Relaxed structures from a DFT study of an N vacancy near the interface of Si3N4 on the polar faces of Al0.25Ga0.75N

They can include metastable forms and reference structures, such as a clean host or a free molecule. Learned potentials proposed many of the starting structures, and made any amorphous part.

A periodic cell (Al20Ga55H21N145Si50, charge +2, net moment 1 μB), relaxed in r2SCAN:
291
Lattice="11.4786 0 0 -0.4415 11.4701 0 -0.3003 -0.2072 23.7841" pbc="T T T"
N 10.213 1.21 0.449
N 6.963 2.301 0.521
N 0.079 6.647 0.518
N 9.233 4.446 0.68
N 0.74 3.527 0.808
N 6.159 4.911 0.787
N 3.18 5.775 0.826
N 5.305 8.023 0.846
N 2.187 8.898 0.796
N 10.614 9.712 0.792
N 4.342 11.085 0.769
N 1.719 0.452 0.92
N 8.34 7.397 0.91
N 7.506 10.503 0.967
Ga 8.845 2.563 1.223
Ga 6.548 0.338 1.295
Al 0.443 1.689 1.335
Ga 2.602 4.065 1.312
Ga 1.855 7.035 1.319
Ga 10.187 7.884 1.32
Al 9.303 10.991 1.317
Ga 11.004 4.915 1.403
Al 4.847 6.227 1.376
Al 0.904 10.198 1.383
Ga 3.436 0.882 1.482
Ga 7.88 5.601 1.462
Ga 7.024 8.672 1.506
Ga 3.961 9.301 1.472
Ga 5.542 3.139 1.69
N 6.577 0.281 3.249
N 0.394 1.757 3.242
N 8.807 2.523 3.194
N 9.274 10.952 3.215
N 2.638 4.037 3.291
N 11.01 4.854 3.3
N 4.876 6.326 3.309
N 1.796 7.105 3.309
N 10.153 7.858 3.269
N 0.911 10.087 3.286
N 3.527 0.975 3.391
N 7.873 5.573 3.372
N 6.985 8.642 3.409
N 3.949 9.333 3.385
N 5.723 3.329 3.528
Ga 1.709 0.445 3.927
Ga 10.138 1.252 3.929
Ga 0.855 3.523 3.935
Ga 9.244 4.306 3.947
Al 3.095 5.821 3.885
Ga 10.596 9.66 3.921
Ga 7.492 10.462 3.93
Ga 7.069 2.008 3.998
Ga 3.908 2.762 4.047
Al 6.144 5.106 4.007
Ga 0.02 6.623 3.975
Ga 8.381 7.377 3.969
Al 5.26 8.082 3.986
Al 2.184 8.857 3.967
Ga 4.406 11.157 4.004
N 3.033 5.839 5.808
N 1.728 0.464 5.88
N 10.129 1.243 5.87
N 7.031 1.958 5.924
N 0.817 3.552 5.885
N 9.285 4.304 5.883
N 6.143 5.066 5.873
N 0.007 6.569 5.916
N 8.371 7.378 5.895
N 5.224 8.133 5.861
N 2.199 8.855 5.864
N 10.571 9.663 5.862
N 7.446 10.474 5.878
N 4.414 11.14 5.947
N 3.917 2.76 5.954
Al 6.581 0.213 6.546
Ga 8.806 2.509 6.533
Ga 5.702 3.276 6.545
Ga 2.593 4.066 6.541
Al 11.02 4.81 6.507
Ga 7.914 5.576 6.504
Ga 4.799 6.333 6.522
Al 1.758 7.098 6.479
Ga 10.15 7.885 6.527
Ga 7.006 8.656 6.492
Al 3.928 9.37 6.505
Ga 0.866 10.145 6.547
Ga 9.24 10.926 6.529
Ga 3.486 0.962 6.571
Ga 0.42 1.748 6.553
N 6.559 0.216 8.434
N 11.018 4.794 8.4
N 7.855 5.561 8.429
N 1.753 7.098 8.365
N 6.967 8.633 8.431
N 3.946 9.336 8.392
N 3.448 1.002 8.521
N 0.443 1.705 8.516
N 8.784 2.507 8.459
N 5.656 3.288 8.49
N 2.632 4.014 8.486
N 4.846 6.322 8.47
N 10.132 7.915 8.461
N 0.872 10.195 8.511
N 9.234 10.919 8.476
Ga 9.228 4.319 9.032
Ga -0.014 6.606 9.024
Ga 8.339 7.369 9.014
Al 5.243 8.098 9.028
Ga 10.114 1.235 9.113
Ga 7.003 2 9.1
Al 3.921 2.761 9.108
Ga 0.861 3.522 9.139
Al 6.13 5.04 9.051
Ga 3.041 5.822 9.1
Ga 2.178 8.859 9.11
Ga 7.452 10.41 9.088
Ga 4.331 11.133 9.072
Al 1.741 0.456 9.169
Ga 10.582 9.697 9.187
N 9.209 4.313 10.95
N 6.141 5.004 10.941
N -0.006 6.643 10.946
N 8.355 7.387 10.92
N 5.221 8.089 10.913
N 3.916 2.768 11.006
N 2.976 5.843 11.043
N 7.444 10.411 11.043
N 4.275 11.048 11.006
N 1.704 0.457 11.093
N 10.085 1.293 11.053
N 7.051 1.979 11.065
N 0.83 3.496 11.132
N 2.191 8.806 11.076
N 10.572 9.756 11.203
Ga 10.978 4.868 11.53
Ga 6.478 0.165 11.594
Al 8.799 2.577 11.577
Ga 5.684 3.234 11.636
Ga 7.873 5.623 11.576
Ga 4.796 6.272 11.559
Ga 10.109 7.903 11.605
Ga 6.991 8.597 11.567
Al 3.938 9.266 11.61
Ga 3.493 0.971 11.711
Al 0.367 1.708 11.66
Al 1.677 7.071 11.681
Ga 2.613 4.059 11.791
Ga 9.142 11.024 11.759
Ga 0.956 10.119 11.865
H 0.245 1.509 13.239
H 3.757 1.134 13.296
N 6.088 -0.008 13.424
N 8.938 2.939 13.383
N 10.789 5.197 13.456
N 8.07 5.768 13.491
N 5.003 6.101 13.459
N 9.987 7.817 13.499
N 6.97 8.281 13.455
N 1.387 7.15 13.555
N 4.051 8.686 13.561
N 5.571 3.141 13.735
N 2.944 4.269 13.673
N 9.012 -0.008 13.804
N 1.577 9.835 13.819
H -0.02 4.532 13.875
Si 9.139 4.56 13.929
H 4.258 9.623 13.95
H 6.542 3.392 13.96
Si 8.387 7.411 14.002
Si 5.479 7.612 14.044
Si -0.223 6.836 14.119
Si 4.549 4.652 14.221
H 0.433 2.652 14.303
Si 2.377 8.342 14.318
Si 5.59 1.335 14.436
H 9.314 10.969 14.354
Si 6.949 11.174 14.49
Si 8.823 1.716 14.562
N 0.539 3.384 15.021
Si 2.161 3.893 15.133
Si 0.889 10.604 15.109
N 7.245 1.377 15.15
N 1.518 0.805 15.401
N 10.659 10.644 15.522
N 9.179 4.312 15.599
N 3.358 2.739 15.736
N 8.444 7.845 15.714
N 4.645 0.463 15.777
N 10.075 1.829 15.772
N 5.666 7.646 15.761
N 6.576 10.17 15.803
N -0.405 6.774 15.877
Si 10.592 3.451 16.026
N 4.699 4.834 15.962
N 2.793 8.037 16.018
Si -0.118 0.803 16.13
Si 3.017 1.175 16.159
H 9.014 5.108 16.199
N 1.935 5.236 16.28
Si 7.014 8.573 16.294
Si 9.777 7.563 16.747
Si 4.356 7.923 16.76
N 1.263 10.017 16.755
Si 5.24 10.854 16.77
H 6.403 2.047 16.941
Si 4.534 3.343 16.854
Si 0.473 5.736 17.011
Si 3.434 5.388 17.071
Si -0.391 10.185 17.139
Si 2.486 9.157 17.448
N 4.224 9.572 17.41
N 11.028 4.202 17.478
N 5.698 2.372 17.613
H 6.743 6.021 17.733
N 2.625 1.342 17.827
N 10.278 8.898 17.786
N -0.176 0.303 17.857
N 6.815 0.106 18.045
N 9.344 6.419 17.951
N 4.043 6.695 17.978
N 7.044 8.737 18.017
N 3.505 4.002 18.091
H 2.059 0.605 18.219
H 8.73 2.129 18.361
N 0.563 6.722 18.46
Si 7.877 5.983 18.67
Si 7.331 10.333 18.722
Si 2.635 2.745 18.802
N 9.561 2.19 18.949
Si 10.007 3.871 18.902
Si 5.902 1.261 19.013
Si 10.289 0.668 19.229
Si 10.515 6.5 19.225
N 2.076 8.838 19.192
N 8.29 4.424 19.252
N 8.93 10.646 19.338
Si 10.075 9.284 19.478
Si 6.448 8.114 19.58
Si 4.221 6.288 19.703
N 1.201 3.021 19.771
Si 1.564 7.261 19.792
N 4.931 0.001 19.858
N 10.857 4.966 19.944
N 3.65 2.384 20.133
N 2.519 5.847 20.142
N 7.447 6.855 20.132
N 5.359 4.927 20.172
N 9.86 7.766 20.173
N 4.845 7.925 20.161
N 6.578 9.755 20.165
N 6.301 2.474 20.284
N 2.093 0.311 20.363
Si 7.058 4.036 20.351
Si 1.054 4.643 20.437
N -0.07 9.877 20.447
Si 1.671 10.056 20.42
Si 4.835 3.378 20.65
Si 3.7 0.781 20.695
Si 4.734 9.748 20.651
Si 1.035 1.581 20.826
N 10.91 0.924 20.942
H -0.436 10.689 20.955
Si 8.656 7.388 21.322
N 0.676 7.373 21.414
H 0.131 8.236 21.373
N 3.093 9.884 21.53
Si 7.212 10.099 21.751
N 8.328 0.293 21.978
H 7.505 0.89 22.086
N 7.406 4.088 22.114
N 0.747 4.817 22.166
N 9.518 6.033 22.22
N 8.167 8.766 22.178
Si 9.78 1.25 22.322
N 1.52 2.237 22.347
N 5.489 10.169 22.254
N 3.98 0.943 22.409
N 10.097 3.024 22.361
N 4.555 3.512 22.466
Si -0.171 6.247 22.486
H 4.209 4.465 22.647
Si 9.014 4.402 22.686
Si 4.001 10.809 22.798
Si 0.307 3.344 22.869
Si 3.139 2.295 23.046
Si 6.224 3.561 23.282
H 5.032 7.912 23.611
H 1.959 8.676 23.557
H 10.259 9.482 23.552
H 7.98 7.317 23.68
H 7.163 10.131 23.758

A periodic cell (Al20Ga55H21N145Si50, net moment 1 μB), relaxed in r2SCAN:
291
Lattice="11.4786 0 0 -0.4415 11.4701 0 -0.3003 -0.2072 23.7841" pbc="T T T"
H 7.672 10.123 0.007
N 10.273 1.183 0.43
N 0.106 6.659 0.526
N 7.145 1.896 0.6
Ga 5.674 3.077 0.61
N 9.214 4.441 0.664
N 1.915 0.609 0.809
N 0.673 3.546 0.787
N 6.221 5.094 0.764
N 2.239 8.917 0.802
N 10.728 9.761 0.792
N 4.414 11.039 0.825
N 3.179 5.775 0.919
N 8.422 7.397 0.943
N 5.328 8.02 0.931
N 7.618 10.367 0.989
Ga 8.8 2.536 1.215
Ga 2.621 4.02 1.247
Ga 6.686 0.231 1.338
Al 0.419 1.739 1.341
Ga 1.87 7.041 1.338
Ga 10.249 7.918 1.326
Al 1.025 10.272 1.342
Al 9.357 10.986 1.322
Ga 10.97 4.931 1.4
Ga 7.906 5.595 1.481
Al 4.853 6.224 1.452
Ga 4.011 9.304 1.53
Ga 3.891 1.135 1.626
Ga 7.069 8.611 1.564
N 0.439 1.738 3.227
N 8.86 2.528 3.213
N 0.976 10.154 3.242
N 9.319 10.956 3.228
N 6.624 0.209 3.305
N 2.645 4.035 3.278
N 11.029 4.863 3.304
N 1.807 7.135 3.332
N 10.198 7.885 3.282
N 5.74 3.341 3.367
N 7.912 5.576 3.394
N 4.89 6.332 3.366
N 3.981 9.324 3.44
N 3.596 0.981 3.471
N 7.021 8.621 3.466
Ga 1.782 0.483 3.94
Ga 10.159 1.262 3.928
Ga 7.029 2.049 3.87
Ga 0.892 3.532 3.914
Ga 9.263 4.295 3.948
Al 3.107 5.817 3.858
Ga 10.652 9.687 3.905
Ga 4.024 2.831 3.987
Al 6.157 5.04 3.951
Ga 0.043 6.627 3.977
Ga 8.42 7.365 3.982
Al 5.29 8.066 4.022
Al 2.214 8.878 3.969
Ga 7.536 10.447 3.958
Ga 4.465 11.138 4.047
N 3.045 5.844 5.806
N 1.756 0.475 5.891
N 10.159 1.242 5.876
N 7.048 1.956 5.881
N 3.944 2.776 5.936
N 0.833 3.553 5.878
N 9.308 4.304 5.895
N 6.168 5.064 5.856
N 0.027 6.57 5.925
N 8.404 7.378 5.916
N 5.248 8.134 5.897
N 2.215 8.867 5.873
N 10.612 9.671 5.858
N 7.485 10.466 5.91
N 4.44 11.136 5.988
Al 6.615 0.227 6.531
Ga 0.44 1.757 6.548
Ga 8.807 2.504 6.5
Ga 5.734 3.271 6.507
Ga 2.619 4.064 6.516
Al 11.038 4.808 6.501
Ga 7.928 5.571 6.488
Ga 4.822 6.318 6.501
Al 1.779 7.101 6.47
Ga 10.179 7.891 6.522
Ga 7.033 8.653 6.5
Al 3.949 9.372 6.516
Ga 9.274 10.928 6.528
Ga 3.522 0.986 6.553
Ga 0.894 10.158 6.55
N 6.58 0.22 8.434
N 8.797 2.505 8.447
N 11.035 4.797 8.401
N 7.868 5.563 8.427
N 1.767 7.103 8.366
N 6.982 8.633 8.445
N 3.957 9.336 8.406
N 3.465 1.009 8.518
N 0.458 1.709 8.518
N 5.673 3.289 8.48
N 2.645 4.016 8.479
N 4.859 6.319 8.467
N 10.15 7.923 8.465
N 0.888 10.201 8.518
N 9.254 10.92 8.483
Ga 9.239 4.317 9.015
Al 6.142 5.037 9.038
Ga 0.001 6.609 9.018
Ga 8.354 7.369 9.007
Al 5.255 8.093 9.022
Ga 10.126 1.241 9.103
Ga 7.015 2.005 9.087
Al 3.939 2.768 9.094
Ga 0.878 3.526 9.13
Ga 3.055 5.821 9.089
Ga 2.191 8.862 9.109
Ga 7.467 10.414 9.082
Ga 4.349 11.14 9.06
Al 1.76 0.464 9.162
Ga 10.599 9.701 9.188
N 9.215 4.314 10.94
N 6.147 5.005 10.936
N -0.001 6.646 10.943
N 8.361 7.391 10.918
N 5.224 8.087 10.912
N 3.924 2.773 11
N 2.98 5.845 11.04
N 7.448 10.413 11.046
N 4.283 11.051 11.003
N 1.712 0.46 11.087
N 10.091 1.296 11.05
N 7.056 1.981 11.063
N 0.837 3.498 11.13
N 2.194 8.809 11.079
N 10.579 9.759 11.209
Ga 10.983 4.87 11.521
Ga 6.481 0.169 11.599
Al 8.803 2.579 11.566
Ga 5.69 3.236 11.633
Ga 7.88 5.625 11.564
Ga 4.801 6.27 11.557
Ga 10.112 7.906 11.603
Ga 6.993 8.598 11.562
Al 3.942 9.268 11.604
Ga 3.499 0.975 11.704
Al 0.375 1.708 11.651
Al 1.681 7.074 11.679
Ga 2.619 4.06 11.789
Ga 9.145 11.027 11.757
Ga 0.962 10.125 11.867
H 0.259 1.497 13.23
H 3.736 1.136 13.288
N 6.08 0.001 13.43
N 8.931 2.941 13.372
N 10.784 5.201 13.446
N 8.065 5.773 13.482
N 4.998 6.099 13.461
N 9.975 7.821 13.497
N 6.956 8.282 13.451
N 1.378 7.16 13.55
N 4.042 8.688 13.557
N 5.564 3.143 13.74
N 2.94 4.269 13.674
N 8.998 -0.007 13.806
N 1.576 9.846 13.823
H -0.026 4.537 13.87
Si 9.133 4.564 13.917
H 4.251 9.623 13.949
H 6.534 3.392 13.968
Si 8.373 7.416 14.001
Si 5.465 7.614 14.046
Si -0.232 6.841 14.115
Si 4.541 4.652 14.231
H 0.434 2.65 14.29
Si 2.368 8.347 14.322
H 9.305 10.977 14.356
Si 5.582 1.34 14.453
Si 6.936 11.18 14.504
Si 8.813 1.72 14.553
N 0.533 3.388 15
Si 2.155 3.893 15.136
Si 0.888 10.613 15.116
N 7.24 1.385 15.155
N 1.514 0.811 15.431
N 10.655 10.648 15.505
N 9.169 4.31 15.583
N 10.075 1.831 15.745
N 3.347 2.742 15.745
N 8.421 7.854 15.71
N 4.631 0.468 15.784
N 5.642 7.656 15.759
N 6.558 10.182 15.82
N -0.419 6.776 15.866
Si 10.586 3.45 16.008
N 4.683 4.834 15.97
N 2.776 8.036 16.017
Si -0.131 0.802 16.129
Si 3.011 1.186 16.196
H 9.007 5.101 16.192
N 1.919 5.237 16.275
Si 6.989 8.578 16.303
Si 9.761 7.565 16.738
Si 4.335 7.916 16.775
N 1.242 10.013 16.757
Si 5.212 10.863 16.796
Si 4.521 3.346 16.878
H 6.378 2.035 17
Si 0.453 5.731 17.008
Si 3.411 5.381 17.084
Si -0.414 10.184 17.131
N 4.191 9.571 17.414
N 11.014 4.202 17.456
Si 2.46 9.149 17.456
N 5.664 2.372 17.65
H 6.718 6.063 17.694
N -0.217 0.3 17.842
N 10.25 8.901 17.769
N 2.657 1.352 17.872
N 9.327 6.42 17.928
N 4.017 6.687 17.986
N 6.983 8.733 18.02
N 6.731 0.103 18.085
N 3.484 4.001 18.1
H 2.131 0.596 18.285
H 8.616 2.161 18.332
N 0.532 6.718 18.449
Si 7.847 5.997 18.634
Si 7.253 10.322 18.737
N 9.494 2.192 18.844
Si 2.686 2.745 18.884
Si 9.94 3.874 18.856
Si 5.85 1.281 19.098
N 8.235 4.416 19.149
Si 10.186 0.663 19.168
Si 10.488 6.484 19.219
N 2.04 8.825 19.186
N 8.862 10.628 19.297
Si 10.027 9.276 19.463
Si 6.398 8.097 19.595
Si 4.197 6.22 19.725
N 1.202 3 19.789
Si 1.541 7.241 19.786
N 10.817 4.938 19.917
N 4.869 0.011 19.954
N 2.472 5.816 20.125
N 7.432 6.855 20.101
N 3.67 2.392 20.238
N 5.311 4.86 20.178
N 9.832 7.756 20.155
N 4.801 7.89 20.169
N 6.518 9.739 20.179
N 6.336 2.459 20.321
Si 7.013 4.051 20.293
N 2.025 0.297 20.352
Si 1.021 4.619 20.442
N -0.121 9.868 20.435
Si 1.628 10.035 20.424
Si 4.671 9.725 20.682
Si 3.614 0.793 20.78
N 10.778 0.909 20.839
Si 0.901 1.541 20.754
Si 4.856 3.315 20.937
H -0.492 10.697 20.908
Si 8.638 7.373 21.321
N 0.662 7.353 21.397
H 0.095 8.202 21.358
N 3.03 9.817 21.552
Si 7.149 10.088 21.773
N 8.277 0.254 22.04
N 7.381 4.437 21.982
N 0.694 4.769 22.16
N 9.546 6.071 22.233
N 8.123 8.75 22.162
Si 9.715 1.233 22.3
N 9.955 3.023 22.319
N 5.429 10.135 22.273
N 1.15 2.042 22.364
H 5.537 6.314 22.41
N 3.688 0.819 22.52
H 7.528 0.774 22.528
Si -0.17 6.239 22.498
N 4.796 3.616 22.601
Si 8.932 4.447 22.667
Si 5.877 4.927 22.791
Si 0.141 3.325 22.855
Si 3.953 10.746 22.862
Si 2.364 1.469 23.404
H 2.051 8.664 23.568
H 10.35 9.529 23.553
H 8.038 7.319 23.716
H 5.057 7.88 23.695

A periodic cell (Al20Ga55H21N145Si50, net moment 1 μB), relaxed in r2SCAN:
291
Lattice="11.4786 0 0 -0.4415 11.4701 0 -0.3003 -0.2072 23.7841" pbc="T T T"
H 7.287 10.491 0
N 10.162 1.239 0.438
N 0.041 6.672 0.544
N 6.671 2.08 0.65
N 9.159 4.463 0.678
N 6.133 5.135 0.811
N 2.115 8.933 0.846
N 10.583 9.755 0.819
N 4.334 10.983 0.767
N 0.757 3.614 0.854
N 3.117 5.92 0.912
N 8.324 7.452 0.917
N 5.267 8.092 0.918
N 1.713 0.466 1.046
N 7.466 10.528 0.994
Ga 8.694 2.562 1.134
Al 0.453 1.751 1.247
Ga 3.469 0.972 1.299
Ga 10.16 7.923 1.322
Al 9.26 11.033 1.31
Ga 6.471 0.287 1.446
Ga 2.648 4.189 1.399
Ga 10.959 4.922 1.407
Ga 1.768 7.096 1.383
Al 0.866 10.236 1.426
Ga 7.865 5.657 1.474
Al 4.779 6.349 1.452
Ga 6.999 8.712 1.523
Ga 3.882 9.307 1.535
Ga 5.358 3.469 1.617
N 0.334 1.809 3.213
N 8.72 2.546 3.153
N 9.221 10.978 3.223
N 3.521 1.036 3.315
N 10.935 4.892 3.318
N 10.105 7.894 3.287
N 0.86 10.11 3.328
N 6.519 0.267 3.359
N 2.558 4.117 3.394
N 7.821 5.611 3.389
N 4.818 6.382 3.381
N 1.725 7.152 3.378
N 6.945 8.672 3.438
N 3.887 9.361 3.446
N 5.655 3.391 3.474
Ga 1.69 0.509 3.82
Ga 10.085 1.295 3.887
Ga 0.787 3.559 3.93
Ga 9.178 4.319 3.927
Al 3.033 5.876 3.934
Ga 10.547 9.698 3.929
Ga 6.983 2.057 3.954
Ga 3.854 2.806 4.021
Al 6.091 5.143 4.021
Ga -0.046 6.65 3.996
Ga 8.338 7.407 3.979
Al 5.218 8.129 4.024
Al 2.124 8.893 4.011
Ga 7.456 10.483 3.966
Ga 4.322 11.201 4.023
N 1.694 0.5 5.839
N 10.082 1.269 5.852
N 6.979 1.99 5.907
N 3.879 2.787 5.949
N 0.766 3.578 5.899
N 9.238 4.322 5.881
N 6.102 5.092 5.89
N 2.993 5.88 5.857
N -0.04 6.592 5.945
N 8.334 7.401 5.914
N 5.191 8.167 5.899
N 2.156 8.884 5.906
N 10.529 9.69 5.878
N 7.411 10.495 5.913
N 4.359 11.168 5.973
Al 6.536 0.244 6.535
Ga 0.381 1.767 6.522
Ga 8.757 2.528 6.512
Ga 5.658 3.297 6.539
Ga 2.55 4.088 6.528
Al 10.973 4.827 6.508
Ga 7.877 5.595 6.502
Ga 4.763 6.361 6.536
Al 1.712 7.127 6.499
Ga 10.111 7.913 6.536
Ga 6.974 8.68 6.511
Al 3.887 9.4 6.523
Ga 0.828 10.193 6.53
Ga 9.205 10.958 6.528
Ga 3.435 0.994 6.56
N 6.529 0.235 8.434
N 10.985 4.808 8.406
N 7.827 5.575 8.435
N 1.721 7.115 8.386
N 3.919 9.351 8.412
N 3.415 1.02 8.522
N 0.412 1.718 8.505
N 8.752 2.52 8.45
N 5.626 3.304 8.493
N 2.603 4.028 8.486
N 4.821 6.338 8.488
N 10.103 7.933 8.475
N 6.941 8.647 8.452
N 0.842 10.216 8.509
N 9.206 10.937 8.481
Ga 9.197 4.328 9.028
Ga -0.045 6.618 9.025
Ga 8.313 7.381 9.019
Al 5.217 8.112 9.037
Ga 10.086 1.253 9.103
Ga 6.974 2.015 9.093
Al 3.891 2.775 9.104
Ga 0.834 3.531 9.126
Al 6.104 5.052 9.053
Ga 3.013 5.833 9.1
Ga 2.148 8.88 9.108
Ga 7.424 10.429 9.086
Ga 4.301 11.154 9.07
Al 1.711 0.473 9.162
Ga 10.556 9.716 9.184
N 9.192 4.315 10.948
N 6.126 5.006 10.945
N -0.021 6.646 10.946
N 8.341 7.388 10.926
N 5.206 8.093 10.922
N 10.066 1.3 11.047
N 3.9 2.771 11.003
N 2.961 5.845 11.046
N 7.426 10.417 11.046
N 4.258 11.056 11.008
N 1.683 0.461 11.087
N 7.034 1.984 11.062
N 0.815 3.498 11.128
N 2.176 8.813 11.075
N 10.556 9.762 11.206
Ga 10.964 4.869 11.523
Ga 6.459 0.172 11.597
Al 8.782 2.58 11.574
Ga 5.666 3.233 11.637
Ga 7.859 5.623 11.581
Ga 4.78 6.272 11.563
Ga 10.097 7.906 11.602
Ga 6.979 8.601 11.568
Al 3.923 9.273 11.614
Ga 3.47 0.976 11.713
Al 0.348 1.709 11.652
Al 1.665 7.077 11.673
Ga 2.601 4.059 11.792
Ga 9.127 11.03 11.757
Ga 0.943 10.123 11.867
H 0.228 1.493 13.228
H 3.706 1.12 13.291
N 6.087 -0.004 13.428
N 8.934 2.932 13.38
N 10.792 5.186 13.448
N 8.074 5.756 13.494
N 5.002 6.089 13.461
N 1.392 7.142 13.544
N 9.992 7.804 13.493
N 6.975 8.266 13.451
N 4.057 8.677 13.559
N 5.577 3.125 13.734
N 2.959 4.246 13.669
N 9.015 -0.019 13.797
N 1.59 9.824 13.809
H 6.551 3.372 13.949
H -0.015 4.52 13.866
Si 9.146 4.551 13.931
Si 8.394 7.399 14.002
Si 5.484 7.599 14.044
H 4.261 9.609 13.959
Si -0.213 6.824 14.112
Si 4.559 4.634 14.227
H 0.448 2.634 14.283
Si 2.384 8.327 14.319
H 9.321 10.958 14.344
Si 5.601 1.326 14.463
Si 6.953 11.164 14.49
Si 8.834 1.705 14.559
N 0.554 3.371 14.993
Si 2.178 3.866 15.13
Si 0.912 10.595 15.104
N 7.26 1.366 15.154
N 1.535 0.794 15.398
N 10.682 10.627 15.501
N 9.202 4.299 15.598
N 10.098 1.816 15.748
N 3.371 2.709 15.735
N 8.461 7.826 15.708
N 4.656 0.441 15.786
N 5.679 7.625 15.753
N 6.585 10.15 15.789
N -0.379 6.759 15.861
Si 10.62 3.435 16.016
N 4.712 4.801 15.964
N 2.802 8.017 16.009
Si -0.103 0.784 16.121
Si 3.023 1.153 16.187
H 9.048 5.091 16.208
N 1.957 5.219 16.254
Si 7.028 8.554 16.286
Si 9.808 7.551 16.736
N 1.29 10.003 16.743
Si 4.364 7.89 16.756
Si 5.259 10.832 16.784
Si 4.54 3.313 16.868
H 6.425 2.037 16.968
Si 0.506 5.721 17.002
Si 3.44 5.35 17.075
Si -0.367 10.172 17.125
N 4.241 9.54 17.392
N 11.077 4.18 17.459
Si 2.504 9.138 17.456
N 5.699 2.343 17.622
H 6.801 6.024 17.71
N -0.155 0.287 17.831
N 10.312 8.88 17.761
N 2.622 1.318 17.851
N 9.403 6.4 17.929
N 6.828 0.081 18.038
N 4.053 6.661 17.963
N 7.065 8.715 17.996
N 3.497 3.967 18.088
H 2.047 0.586 18.242
H 8.742 2.137 18.323
N 0.616 6.711 18.44
Si 7.936 5.973 18.647
Si 7.354 10.309 18.711
N 9.593 2.176 18.88
Si 2.696 2.697 18.871
Si 10.048 3.851 18.886
Si 5.91 1.236 19.038
Si 10.3 0.653 19.206
N 8.345 4.406 19.187
Si 10.578 6.468 19.215
N 2.112 8.821 19.195
N 8.957 10.617 19.284
Si 10.111 9.265 19.458
Si 6.5 8.077 19.562
Si 4.258 6.222 19.689
N 4.96 -0.097 19.843
Si 1.611 7.236 19.798
N 1.326 2.977 19.898
N 10.924 4.929 19.922
N 3.838 2.287 20.075
N 5.399 4.848 20.1
N 2.56 5.824 20.148
N 7.515 6.838 20.107
N 9.92 7.742 20.143
N 4.896 7.866 20.118
N 6.636 9.71 20.158
N 6.453 2.427 20.278
Si 7.121 4.032 20.304
N -0.032 9.877 20.407
Si 1.715 10.039 20.449
N 2.155 0.292 20.493
Si 1.114 4.598 20.498
Si 4.785 9.664 20.638
Si 3.786 0.732 20.743
Si 4.947 3.302 20.726
N 10.873 0.893 20.872
H -0.416 10.692 20.904
Si 1.02 1.534 20.98
Si 8.733 7.36 21.313
N 0.718 7.353 21.413
H 0.158 8.205 21.363
N 3.14 9.794 21.548
H 7.536 0.867 21.773
Si 7.274 10.033 21.758
N 8.332 0.25 21.966
N 7.39 4.398 22.024
N 0.76 4.789 22.197
N 9.584 6.047 22.219
N 8.269 8.736 22.17
Si 9.784 1.269 22.294
N 5.561 9.952 22.266
N 4.363 0.802 22.364
N 9.991 3.056 22.355
N 4.849 3.476 22.448
H 5.405 6.135 22.393
N 1.185 1.995 22.546
Si -0.132 6.231 22.508
Si 8.97 4.443 22.675
Si 5.874 4.812 22.839
Si 4.104 10.627 22.812
Si 0.277 3.303 22.894
Si 4.921 2.022 23.357
H 1.904 8.695 23.61
H 10.24 9.519 23.578
H 7.973 7.394 23.685
H 4.98 7.959 23.682
